Relaxed point defects in Co6AsB2 (Immm)

Each is one defect in a periodic cell, named by the atoms that it adds and removes. Nearby atoms may have rearranged, and its site needn't be the most stable one. Unless it was free, the lattice is the bulk crystal's, which may come from another functional.

One interstitial H atom (As4B8Co24H, net moment 29.3 μB), relaxed in r2SCAN with the lattice free:
37
Lattice="-6.6845 0.0058 -0.0072 -6.6787 -6.879 -0.0116 -6.6765 0.0107 7.5854" pbc="T T T"
Co -11.435 -5.611 0.029
Co -8.668 -5.604 0.014
B -6.74 -4.408 0
As -10.051 -3.457 0.012
B -6.716 -2.497 0.01
Co -4.763 -1.325 0.024
Co -1.979 -1.328 0.012
As -6.72 -0.026 0.001
B -3.355 -0.057 0.908
Co -8.019 -3.448 1.406
Co -5.419 -3.448 1.396
Co -13.435 -5.5 1.789
Co -6.711 -1.414 1.818
H -11.721 -5.178 1.907
Co -10.008 -4.856 2.025
Co -10.053 -2.063 2.007
Co -8.745 -0.029 2.419
Co -4.661 -0.034 2.436
B -6.724 -3.425 2.924
B -10.018 -5.953 3.821
Co -8.09 -4.757 3.807
Co -12.008 -4.745 3.785
As -10.044 -3.451 3.824
Co -12.001 -2.152 3.801
Co -8.1 -2.154 3.821
B -10.048 -0.979 3.815
As -6.713 -0.019 3.813
B -13.388 -3.45 4.689
Co -8.739 -0.017 5.214
Co -4.677 -0.019 5.212
Co -10.052 -4.866 5.612
Co -10.052 -2.049 5.617
Co -13.383 -5.485 5.795
Co -6.704 -1.423 5.801
Co -12.079 -3.453 6.206
Co -14.702 -3.449 6.197
B -10.053 -0.016 6.722
